Relaxed structures from a DFT study of an O vacancy near the interface of amorphous Al2O3 on amorphous In3GaZn2O8

They can include metastable forms and reference structures, such as a clean host or a free molecule. Learned potentials proposed many of the starting structures, and made any amorphous part.

A reaction's end (Al52Ga10H2In30O157Zn20, charge +2), relaxed in r2SCAN:
271
Lattice="11 0 0 0 11 0 0 0 26.1985" pbc="T T T"
O 0.273 10.04 0.226
O 7.587 9.537 0.321
In 8.178 3.528 0.379
O 5.43 7.152 0.46
Zn 3.579 0.307 0.785
In 2.477 3.697 0.762
O 9.182 5.134 1.03
Ga 5.664 5.278 1.063
O 1.272 7.707 1.144
In 9.423 9.038 1.124
Zn 7.507 0.417 1.173
O 5.96 3.235 1.163
In 3.399 7.446 1.153
O 3.792 5.218 1.442
In 0.055 5.982 1.445
O 8.995 2.086 1.653
Zn 10.921 2.248 1.693
O 3.238 9.653 1.765
O 3.253 1.99 1.942
Zn 1.296 9.759 1.992
O 0.907 3.852 2.286
O 5.955 0.147 2.393
O 9.448 7.417 2.414
O 8.85 10.502 2.582
O 0.809 0.705 2.66
O 6.482 5.718 2.72
Zn 8.413 5.688 2.743
In 5.313 2.092 2.797
O 3.918 7.247 3.185
Ga 2.309 1.483 3.51
Zn 8.842 2.711 3.514
Zn 4.133 5.186 3.455
O 0.573 6.441 3.606
In 4.239 9.417 3.61
O 0.217 9.352 3.651
Ga 10.233 10.962 3.74
O 7.146 1.973 3.966
O 9.404 4.481 4.013
Ga 10.203 7.659 4.136
O 4.726 3.52 4.187
O 6.127 8.923 4.218
In 7.211 10.703 4.19
O 3.601 0.364 4.275
In 0.627 4.364 4.336
Zn 2.295 7.074 4.336
O 10.034 1.554 4.599
In 6.418 6.899 4.609
O 2.639 5.241 4.824
O 1.778 2.54 4.916
O 8.54 7.143 5.022
O 2.927 8.685 5.238
Zn 1.167 9.442 5.407
O 8.97 10.214 5.45
In 6.304 2.909 5.633
O 6.853 5.014 5.677
O 10.856 8.043 5.914
O 6.391 0.479 6.025
Zn 4.338 0.496 6.066
In 8.957 4.978 6.086
In 3.126 3.884 6.232
O 0.103 4.826 6.309
O 5.12 6.905 6.266
In 9.144 1.092 6.481
Zn 1.186 1.566 6.562
O 4.521 2.371 6.612
O 8.112 2.976 6.77
In 8.923 8.41 6.856
O 1.163 10.636 6.868
Zn 0.395 6.532 7.113
In 3.882 8.242 7.147
Zn 5.861 5.479 7.33
O 10.613 2.016 7.515
O 4.309 10.285 7.611
O 9.372 6.411 7.669
O 2.128 2.818 7.762
O 1.79 7.742 7.887
O 7.187 8.73 7.943
In 6.444 10.749 8.036
O 4.17 4.706 8.076
Ga 0.939 9.457 8.236
O 8.38 0.541 8.384
In 4.01 2.531 8.71
O 10.18 9.133 8.782
O 5.96 1.704 8.93
In 7.781 2.78 8.875
O 6.828 4.831 8.921
In 0.376 3.021 9.118
O 4.397 8.008 9.239
Zn 8.645 5.592 9.27
O 9.443 3.85 9.74
Zn 2.272 7.501 9.84
In 6.576 8.13 9.881
O 1.826 9.635 9.851
In 3.968 10.093 9.871
O 3.273 1.058 9.994
In 4.805 5.213 10.053
In 9.268 0.083 10.196
O 6.1 10.17 10.189
Ga 10.155 8.047 10.344
O 10.867 1.336 10.386
O 1.816 3.751 10.41
O 8.502 7.196 10.419
O 0.522 6.898 10.633
Zn 1.511 0.434 10.656
O 4.626 3.254 10.72
Zn 5.958 1.663 10.931
O 7.96 1.684 10.892
O 3.201 6.316 11.07
O 6.021 6.483 11.163
O 9.858 9.51 11.521
Ga 2.994 2.765 11.566
In 9.237 2.969 11.884
In 1.42 5.32 11.867
O 3.756 9.523 11.995
Zn 7.869 6.401 12.162
O 2.118 1.294 12.312
In 4.504 7.469 12.305
O 10.819 4.055 12.487
O 5.31 1.217 12.676
O 7.984 4.556 12.675
O 6.268 8.56 12.692
Zn 5.545 10.336 12.743
O 2.896 4.094 12.842
O 10.024 1.408 13.293
Ga 9.944 8.953 13.297
O 8.727 7.55 13.525
Ga 0.844 1.442 13.584
In 2.475 9.479 13.625
O 0.645 8.378 13.733
O 3.403 7.548 14.007
O 0.96 5.658 14.089
Ga 5.893 2.008 14.198
Al 10.994 4.226 14.213
O 5.643 3.863 14.258
Al 7.439 4.194 14.298
Zn 3.816 4.468 14.376
O 7.701 2.413 14.47
In 7.172 8.56 14.569
O 1.319 10.947 14.554
O 0.973 2.867 14.733
O 6.353 10.491 14.66
O 9.403 9.922 14.812
Al 0.78 7.112 14.971
In 9.166 1.082 15.204
O 9.56 4.436 15.258
O 7.31 5.654 15.404
O 3.094 9.411 15.727
Al 3.653 7.66 15.835
O 5.258 1.587 15.94
O 4.057 5.793 15.89
O 10.234 7.277 15.878
O 5.638 7.702 15.932
Al 8.996 6.002 15.99
Al 1.831 10.542 16.234
Al 6.155 0.085 16.281
O 3.031 3.548 16.262
O 1.943 6.932 16.263
Al 9.775 8.98 16.309
Al 5.765 5.881 16.392
Al 1.269 2.637 16.487
O 8.09 8.469 16.625
O 10.44 2.042 16.691
Al 2.396 5.217 16.674
O 7.841 0.393 16.786
O 2.119 1.147 16.853
Al 4.559 2.903 16.934
O 0.303 9.747 16.919
O 0.694 4.331 17.026
Al 9.817 3.646 17.223
O 5.739 4.219 17.233
O 5.505 9.892 17.412
Al 6.53 8.315 17.459
O 8.941 5.245 17.606
O 8.077 2.936 17.689
O 3.885 7.772 17.882
Al 7.307 4.492 18.043
O 6.628 6.447 17.975
O 2.592 10.288 18.247
Al 7.936 1.305 18.286
Al 4.078 9.432 18.327
O 4.2 2.101 18.445
O 2.561 5.313 18.438
Al 0.826 9.65 18.65
Al 2.564 1.165 18.676
O 1.44 2.575 18.779
Al 2.69 6.982 18.911
Al 1.102 4.372 19.017
O 10.228 3.53 19.098
O 6.47 0.753 19.16
O 1.325 8.042 19.179
O 6.8 8.629 19.231
O 10.118 9.123 19.224
O 9.301 0.931 19.351
Al 10.873 1.88 19.481
O 0.096 5.789 19.494
O 0.752 0.214 19.557
Al 7.214 6.933 19.645
O 7.571 4.671 19.814
Al 9.463 5.054 19.845
Al 10.639 7.485 19.878
Al 5.038 1.673 19.957
O 8.909 6.823 19.985
O 4.533 9.428 20.154
Al 6.363 10.144 20.193
Al 9.444 10.386 20.228
O 3.329 0.962 20.389
O 3.417 6.785 20.531
O 5.944 6.396 20.841
O 1.87 4.265 20.905
O 5.755 3.009 21.042
O 7.919 10.238 21.041
Al 6.418 4.686 21.166
O 0.387 1.919 21.25
Al 4.809 7.812 21.254
Al 0.908 0.204 21.426
O 5.545 0.479 21.368
Al 3.788 10.588 21.447
O 9.784 4.67 21.58
Al 2.741 5.592 21.616
O 0.026 7.535 21.613
O 2.093 9.859 21.592
O 10.37 10.41 21.709
Al 1.291 3.102 22.102
O 6.107 8.768 22.06
Al 6.428 1.781 22.328
Al 1.589 8.2 22.395
Al 10.951 5.835 22.477
O 3.592 8.099 22.619
Al 7.496 9.621 22.637
O 8.088 2.374 22.694
O 4.037 4.826 22.699
O 7.152 4.923 22.816
O 1.697 6.355 22.778
O 2.669 2.343 23.028
Al 8.83 4.143 22.993
O 0.541 4.053 23.345
H 4.344 5.559 23.288
O 3.962 10.853 23.297
O 0.921 0.396 23.427
Al 10.398 10.055 23.419
O 6.995 0.153 23.548
O 8.918 8.96 23.466
O 5.478 2.41 23.716
Al 3.969 3.298 23.674
O 9.639 5.93 23.704
Al 2.57 0.745 23.88
O 0.675 8.827 23.876
H 5.084 6.551 24.044
Al 8.447 1.507 24.248
Al 6.627 5.811 24.258
Al 4.08 8.153 24.26
Al 9.177 7.45 24.401
Al 5.407 10.885 24.389
O 9.757 0.352 24.574
O 9.294 3.386 24.62
O 7.47 7.215 24.86
O 5.387 9.163 24.852
Al 0.039 3.796 25.004
Al 0.45 0.58 25.391
O 3.913 3.381 25.409
O 2.765 8.05 25.353
O 2.265 0.522 25.556
O 7.371 1.813 25.636
O 6.471 4.679 25.554
Al 0.939 8.398 25.639
Al 5.596 2.534 25.666
O 5.035 0.813 25.811
O 10.205 7.729 25.785
O 0.389 2.286 25.924
Al 6.524 8.314 25.934
O 0.971 4.921 25.996

A reaction's end (Al52Ga10H2In30O157Zn20, charge +2), relaxed in r2SCAN:
271
Lattice="11 0 0 0 11 0 0 0 26.1985" pbc="T T T"
O 0.302 10.076 0.221
O 7.617 9.573 0.286
In 8.212 3.56 0.376
O 5.498 7.211 0.451
In 2.55 3.762 0.67
Zn 3.59 0.368 0.804
O 9.25 5.153 1.014
Ga 5.718 5.349 1.057
In 3.484 7.538 1.067
O 1.357 7.71 1.085
In 9.429 9.053 1.101
Zn 7.507 0.417 1.174
O 6.006 3.292 1.197
O 3.844 5.269 1.393
In 0.12 6.016 1.424
O 9.032 2.122 1.65
Zn 10.955 2.37 1.672
O 3.269 9.717 1.77
O 3.283 2.073 1.918
Zn 1.337 9.762 1.976
O 0.974 3.941 2.252
O 5.981 0.165 2.418
O 9.491 7.45 2.402
O 0.843 0.78 2.6
O 8.874 10.524 2.565
Zn 8.468 5.721 2.725
O 6.54 5.763 2.711
In 5.345 2.119 2.801
O 3.939 7.293 3.132
Zn 4.133 5.215 3.413
Ga 2.339 1.549 3.481
Zn 8.862 2.731 3.519
Ga 10.308 0.044 3.62
O 0.603 6.499 3.593
O 0.25 9.411 3.63
In 4.274 9.456 3.604
O 7.172 1.994 3.975
O 9.442 4.499 3.998
Ga 10.222 7.702 4.131
O 4.747 3.562 4.175
O 6.15 8.942 4.229
In 7.245 10.718 4.212
O 3.61 0.413 4.254
In 0.66 4.424 4.314
Zn 2.334 7.122 4.294
O 10.044 1.543 4.596
In 6.439 6.914 4.6
O 2.668 5.287 4.809
O 1.782 2.584 4.893
O 8.564 7.15 5.007
O 2.952 8.723 5.226
Zn 1.187 9.477 5.398
O 8.925 10.199 5.515
In 6.314 2.927 5.636
O 6.875 5.03 5.678
O 10.869 8.083 5.903
O 6.373 0.502 6.024
Zn 4.334 0.519 6.059
In 8.979 4.989 6.073
In 3.136 3.924 6.223
O 0.127 4.856 6.292
O 5.136 6.923 6.26
In 9.16 1.081 6.482
Zn 1.195 1.596 6.536
O 4.519 2.399 6.598
O 8.13 2.979 6.761
In 8.916 8.424 6.855
O 1.171 10.663 6.867
Zn 0.406 6.564 7.092
In 3.894 8.259 7.142
Zn 5.874 5.498 7.325
O 10.622 2.033 7.497
O 4.305 10.306 7.611
O 2.132 2.844 7.747
O 9.383 6.426 7.659
O 1.799 7.762 7.88
O 7.184 8.736 7.967
In 6.445 10.757 8.03
O 4.177 4.725 8.071
Ga 0.941 9.474 8.228
O 8.379 0.554 8.389
In 4.009 2.54 8.697
O 10.184 9.142 8.786
O 5.956 1.712 8.923
In 7.784 2.782 8.866
O 6.833 4.833 8.915
In 0.376 3.025 9.107
O 4.389 8.023 9.246
Zn 8.649 5.6 9.255
O 9.444 3.856 9.735
Zn 2.278 7.499 9.834
O 1.822 9.647 9.848
In 6.573 8.144 9.902
In 3.959 10.108 9.871
O 3.257 1.079 9.997
In 4.813 5.21 10.048
In 9.262 0.077 10.198
O 6.088 10.188 10.198
Ga 10.16 8.046 10.341
O 10.853 1.345 10.385
O 1.806 3.746 10.409
O 8.507 7.193 10.42
O 0.53 6.9 10.64
Zn 1.493 0.432 10.657
O 4.625 3.253 10.717
Zn 5.957 1.662 10.93
O 7.954 1.682 10.89
O 3.2 6.303 11.069
O 6.024 6.477 11.162
Ga 2.988 2.745 11.549
O 9.861 9.506 11.526
In 9.242 2.959 11.871
In 1.414 5.305 11.873
O 3.741 9.516 11.998
Zn 7.875 6.374 12.152
O 2.106 1.281 12.313
In 4.495 7.462 12.296
O 10.813 4.041 12.504
O 5.312 1.208 12.68
O 7.98 4.534 12.682
O 6.257 8.556 12.678
Zn 5.535 10.328 12.74
O 2.879 4.062 12.842
O 10.013 1.388 13.291
Ga 9.931 8.937 13.299
O 8.712 7.538 13.517
Ga 0.834 1.428 13.583
In 2.464 9.451 13.628
O 0.629 8.354 13.75
O 3.399 7.536 14.006
O 0.956 5.628 14.106
Ga 5.882 1.987 14.212
Al 10.976 4.204 14.234
O 5.633 3.84 14.268
Al 7.431 4.172 14.304
Zn 3.801 4.434 14.372
O 7.688 2.392 14.494
O 1.309 10.924 14.547
In 7.145 8.52 14.565
O 6.33 10.45 14.675
O 0.937 2.832 14.759
O 9.396 9.903 14.818
Al 0.758 7.082 14.983
In 9.161 1.062 15.204
O 9.541 4.419 15.283
O 7.29 5.637 15.4
Al 3.634 7.622 15.835
O 3.076 9.381 15.756
O 4.034 5.754 15.88
O 10.214 7.245 15.888
O 5.613 7.671 15.935
O 5.243 1.549 15.953
Al 8.964 5.981 16.021
Al 1.798 10.511 16.223
Al 6.147 0.05 16.293
O 3.005 3.504 16.275
O 1.928 6.901 16.268
Al 9.76 8.95 16.307
Al 5.742 5.835 16.387
Al 1.238 2.606 16.517
O 8.076 8.426 16.619
O 10.4 2.018 16.725
Al 2.373 5.179 16.676
O 7.835 0.367 16.793
O 2.075 1.101 16.877
Al 4.532 2.862 16.947
O 0.286 9.719 16.928
O 0.669 4.304 17.037
Al 9.787 3.636 17.249
O 5.706 4.181 17.241
Al 6.528 8.245 17.466
O 5.514 9.856 17.452
O 8.893 5.223 17.637
O 8.041 2.927 17.732
O 3.866 7.717 17.892
O 6.591 6.408 17.965
Al 7.249 4.469 18.103
Al 7.945 1.292 18.28
Al 4.06 9.374 18.306
O 2.596 10.254 18.3
O 2.556 5.274 18.439
O 4.175 2.048 18.457
Al 2.531 1.126 18.694
Al 0.815 9.625 18.66
O 1.421 2.557 18.786
Al 2.656 6.939 18.919
Al 1.091 4.357 19.041
O 6.467 0.735 19.139
O 10.188 3.501 19.119
O 1.304 8.012 19.162
O 6.818 8.561 19.227
O 10.117 9.1 19.251
O 9.272 0.896 19.384
O 0.06 5.764 19.446
O 0.743 0.206 19.55
Al 10.849 1.864 19.492
Al 7.198 6.819 19.667
O 7.442 4.746 19.874
Al 9.43 5.042 19.867
Al 10.634 7.445 19.881
Al 5.022 1.623 19.964
O 8.902 6.811 20.012
Al 6.38 10.142 20.027
O 4.592 9.344 20.179
Al 9.423 10.346 20.243
O 3.331 0.917 20.413
O 3.352 6.783 20.552
O 1.847 4.285 20.899
O 5.891 6.438 20.852
O 5.846 2.867 21.001
O 7.864 10.121 21.013
Al 4.73 7.752 21.223
O 0.397 1.907 21.251
Al 6.137 4.678 21.308
Al 0.903 0.192 21.423
O 5.545 0.333 21.373
Al 3.768 10.51 21.423
O 2.069 9.828 21.548
O 9.82 4.658 21.579
O 0.087 7.457 21.605
Al 2.898 5.486 21.663
O 10.339 10.431 21.727
Al 1.323 3.09 22.078
Al 6.526 1.689 22.254
O 4.35 4.637 22.314
O 6.229 8.552 22.328
Al 1.626 8.126 22.362
Al 0.05 5.77 22.481
O 3.642 8.239 22.595
O 8.138 2.376 22.66
Al 7.601 9.652 22.675
O 7.155 4.899 22.825
O 1.819 6.311 22.786
O 2.731 2.361 22.986
Al 8.813 4.164 22.952
H 6.113 7.894 23.043
O 0.598 4.043 23.329
O 0.97 0.39 23.406
Al 10.459 10.066 23.438
O 3.917 10.747 23.418
O 7.104 0.177 23.495
Al 4.116 3.333 23.501
O 8.989 8.96 23.491
O 5.461 2.143 23.658
O 9.731 5.91 23.717
H 5.238 6.632 23.822
O 0.716 8.81 23.838
Al 2.578 0.843 23.895
Al 8.538 1.595 24.242
Al 6.559 5.828 24.232
Al 3.902 8.96 24.151
Al 5.534 0.179 24.415
Al 9.227 7.42 24.407
O 9.808 0.389 24.573
O 9.314 3.398 24.587
O 7.509 7.22 24.837
O 5.467 9.381 24.843
Al 0.051 3.854 24.977
O 4.006 3.469 25.265
Al 0.463 0.633 25.425
O 2.807 8.425 25.358
O 6.501 4.67 25.546
O 2.279 0.633 25.569
O 7.39 1.857 25.595
Al 0.976 8.464 25.622
Al 5.627 2.656 25.705
O 10.252 7.759 25.785
O 5.061 0.937 25.907
O 0.386 2.347 25.908
Al 6.537 8.371 25.851
O 1.018 4.963 25.951

A reaction's end (Al52Ga10H2In30O157Zn20, charge +2), relaxed in r2SCAN:
271
Lattice="11 0 0 0 11 0 0 0 26.1985" pbc="T T T"
O 7.512 9.391 0.236
O 0.364 10.16 0.233
O 5.439 7.148 0.332
In 8.284 3.364 0.528
In 2.647 3.786 0.646
Zn 3.491 0.416 0.816
O 9.335 5.098 0.915
Ga 5.806 5.349 0.966
O 1.366 7.678 1.036
Zn 6.72 10.917 1.017
In 3.49 7.561 1.052
O 6.075 3.179 1.178
In 9.347 9.083 1.173
O 3.942 5.239 1.389
In 0.173 5.994 1.431
Zn 0.074 2.491 1.635
O 3.258 9.737 1.762
O 3.318 2.091 1.949
O 9.23 2.172 1.867
Zn 1.34 9.783 1.988
O 1.093 4.03 2.236
O 9.497 7.426 2.403
O 5.738 0.106 2.596
O 0.869 0.847 2.555
O 6.599 5.756 2.639
O 8.789 10.499 2.605
Zn 8.523 5.678 2.65
In 5.362 2.168 2.84
O 3.939 7.315 3.1
Zn 4.165 5.239 3.397
Ga 10.302 0.137 3.467
Ga 2.337 1.575 3.508
O 0.623 6.537 3.589
O 0.22 9.47 3.6
In 4.28 9.488 3.618
Zn 8.882 2.731 3.675
O 7.169 1.95 3.988
O 9.485 4.524 3.999
Ga 10.219 7.718 4.138
O 4.78 3.6 4.199
O 6.173 8.906 4.181
O 3.463 0.366 4.339
In 0.694 4.474 4.317
Zn 2.353 7.147 4.298
In 7.257 10.692 4.278
In 6.486 6.892 4.58
O 10.064 1.468 4.657
O 2.702 5.314 4.803
O 1.77 2.635 4.892
O 8.584 7.146 5.03
O 2.956 8.73 5.237
Zn 1.188 9.525 5.369
In 6.317 2.888 5.676
O 6.902 5.007 5.67
O 8.827 10.158 5.655
O 10.884 8.111 5.892
O 6.295 0.486 6.03
Zn 4.271 0.515 6.096
In 9 4.989 6.083
In 3.135 3.964 6.244
O 5.167 6.926 6.241
O 0.15 4.882 6.293
In 9.215 1.019 6.548
Zn 1.193 1.629 6.538
O 4.491 2.406 6.595
O 8.147 2.94 6.756
In 8.91 8.403 6.902
O 1.128 10.688 6.865
Zn 0.419 6.591 7.085
In 3.911 8.241 7.148
Zn 5.895 5.503 7.314
O 10.626 2.084 7.506
O 4.288 10.29 7.637
O 9.396 6.416 7.675
O 2.13 2.87 7.756
O 1.812 7.769 7.881
O 7.168 8.725 8.017
In 6.441 10.747 8.034
O 4.187 4.744 8.062
Ga 0.941 9.477 8.216
O 8.373 0.551 8.435
In 4.004 2.545 8.699
O 10.19 9.12 8.781
O 5.954 1.716 8.908
In 7.788 2.778 8.868
O 6.838 4.828 8.906
In 0.373 3.035 9.134
Zn 8.642 5.601 9.27
O 4.39 8.013 9.259
O 9.434 3.857 9.753
Zn 2.276 7.5 9.838
O 1.81 9.652 9.845
In 3.946 10.105 9.872
O 3.252 1.083 9.998
In 4.812 5.218 10.042
In 6.569 8.159 9.953
O 6.072 10.211 10.221
In 9.239 0.087 10.254
Ga 10.163 8.044 10.344
O 10.843 1.344 10.392
O 1.804 3.753 10.422
O 8.509 7.191 10.436
Zn 1.486 0.435 10.656
O 4.62 3.259 10.708
O 0.534 6.904 10.652
Zn 5.94 1.653 10.919
O 7.936 1.693 10.913
O 3.197 6.298 11.069
O 6.026 6.462 11.174
O 9.852 9.501 11.535
Ga 2.988 2.747 11.555
In 9.227 2.967 11.889
In 1.412 5.309 11.887
O 3.734 9.505 11.994
Zn 7.877 6.368 12.164
O 2.095 1.287 12.311
In 4.492 7.452 12.299
O 10.798 4.052 12.512
O 5.289 1.211 12.672
O 7.973 4.535 12.705
O 6.259 8.556 12.658
Zn 5.53 10.33 12.719
O 2.879 4.064 12.845
O 9.999 1.386 13.299
Ga 9.921 8.933 13.308
O 8.703 7.534 13.53
Ga 0.824 1.425 13.583
In 2.452 9.44 13.618
O 0.617 8.346 13.751
O 3.393 7.52 14
O 0.949 5.627 14.112
Ga 5.872 1.98 14.203
Al 10.965 4.208 14.243
O 5.62 3.833 14.271
Al 7.41 4.166 14.318
Zn 3.793 4.44 14.377
O 7.677 2.388 14.503
O 1.299 10.917 14.536
In 7.133 8.519 14.563
O 6.344 10.46 14.649
O 0.93 2.835 14.752
O 9.379 9.898 14.825
Al 0.75 7.081 14.989
In 9.147 1.054 15.216
O 9.541 4.412 15.317
O 7.287 5.617 15.424
O 3.081 9.383 15.722
Al 3.634 7.624 15.831
O 5.229 1.538 15.939
O 4.03 5.755 15.884
O 10.209 7.235 15.901
O 5.619 7.658 15.925
Al 8.953 5.98 16.047
Al 1.81 10.512 16.211
Al 6.14 0.04 16.273
O 3.001 3.511 16.275
O 1.926 6.911 16.264
Al 9.749 8.942 16.309
Al 5.735 5.831 16.4
Al 1.239 2.622 16.506
O 8.072 8.403 16.627
O 10.404 2.017 16.724
Al 2.374 5.193 16.677
O 7.815 0.363 16.805
O 2.076 1.115 16.843
Al 4.524 2.851 16.935
O 0.287 9.709 16.901
O 0.673 4.317 17.032
Al 9.768 3.619 17.239
O 5.691 4.168 17.244
O 5.507 9.84 17.402
Al 6.517 8.248 17.476
O 8.884 5.206 17.667
O 8.018 2.901 17.761
O 3.867 7.726 17.867
O 6.575 6.393 17.98
Al 7.225 4.447 18.117
O 2.584 10.257 18.227
Al 7.892 1.255 18.318
Al 4.063 9.389 18.284
O 4.177 2.023 18.445
O 2.561 5.291 18.44
Al 0.822 9.616 18.62
Al 2.52 1.126 18.654
O 1.427 2.569 18.759
Al 2.69 6.952 18.933
Al 1.096 4.37 19.02
O 10.196 3.507 19.104
O 6.444 0.661 19.215
O 1.326 8.023 19.174
O 6.787 8.54 19.241
O 10.124 9.109 19.224
O 9.291 0.913 19.357
Al 10.857 1.873 19.447
O 0.063 5.776 19.427
O 0.764 0.214 19.493
Al 7.18 6.811 19.686
Al 9.419 5.066 19.786
O 7.448 4.731 19.881
Al 10.636 7.457 19.858
Al 5.016 1.594 19.951
O 8.899 6.822 19.988
O 4.48 9.376 20.107
Al 6.331 10.002 20.227
Al 9.442 10.369 20.218
O 3.264 0.934 20.408
O 3.397 6.779 20.56
O 1.879 4.275 20.891
O 5.928 6.416 20.924
O 5.854 2.855 21.017
O 7.918 10.242 21.026
O 0.422 1.909 21.234
Al 0.961 0.202 21.328
Al 4.78 7.766 21.281
O 5.449 0.357 21.416
Al 6.177 4.682 21.368
Al 3.741 10.513 21.369
O 9.81 4.644 21.521
O 0.075 7.46 21.583
O 2.078 9.826 21.587
Al 2.92 5.482 21.659
O 10.42 10.439 21.668
O 6.085 8.821 21.94
Al 1.323 3.112 22.076
Al 6.48 1.636 22.212
O 4.388 4.663 22.361
Al 1.613 8.084 22.359
Al 10.971 5.786 22.46
O 8.204 2.079 22.637
O 3.587 8.135 22.643
Al 7.505 9.545 22.579
Al 8.853 3.744 22.672
O 7.31 4.684 22.792
O 1.765 6.251 22.765
O 2.734 2.425 23.02
O 0.446 3.999 23.295
O 8.961 9.031 23.386
Al 10.493 10.08 23.368
O 7.047 0.045 23.526
O 0.95 0.389 23.495
Al 4.18 3.339 23.522
O 3.838 10.755 23.487
O 5.479 2.06 23.674
O 9.713 6.122 23.716
O 0.659 8.761 23.831
Al 2.539 0.917 23.933
Al 3.844 8.961 24.124
Al 8.339 1.161 24.205
Al 5.454 0.083 24.358
Al 7.877 5.361 24.394
Al 9.295 7.642 24.384
O 9.111 3.864 24.506
O 9.768 0.26 24.568
H 3.192 6.069 24.615
O 5.463 9.269 24.721
O 7.615 7.116 24.763
H 3.884 5.967 24.877
Al 10.917 3.944 24.967
O 4.139 3.401 25.295
Al 0.391 0.693 25.41
O 2.769 8.599 25.394
O 7.45 1.82 25.547
O 2.232 0.969 25.628
O 6.76 4.66 25.616
Al 0.952 8.554 25.649
Al 5.73 2.567 25.698
Al 6.515 8.177 25.658
O 0.004 2.374 25.819
O 10.206 7.925 25.831
O 1.066 4.907 25.906
O 5.185 0.768 25.97
